Relaxed structures: bilayer AgNH3Br

The layers stand free in vacuum.

One layer alone (2 Ag, 2 Br, 6 H and 2 N atoms), relaxed in r2SCAN+rVV10:
12
Lattice="4.1648 0 0 0 5.6629 0 0 0 27" pbc="T T F"
H 1.083 1.416 13.978
H 3.987 0.587 14.643
H 3.987 2.244 14.643
N 0.407 1.416 14.732
Br 2.539 4.247 15.26
Ag 1.419 1.416 16.699
Ag 0.208 4.247 17.054
Br 3.252 1.416 18.494
N 1.216 4.247 19.024
H 1.801 3.418 19.117
H 1.801 5.076 19.117
H 0.536 4.247 19.774
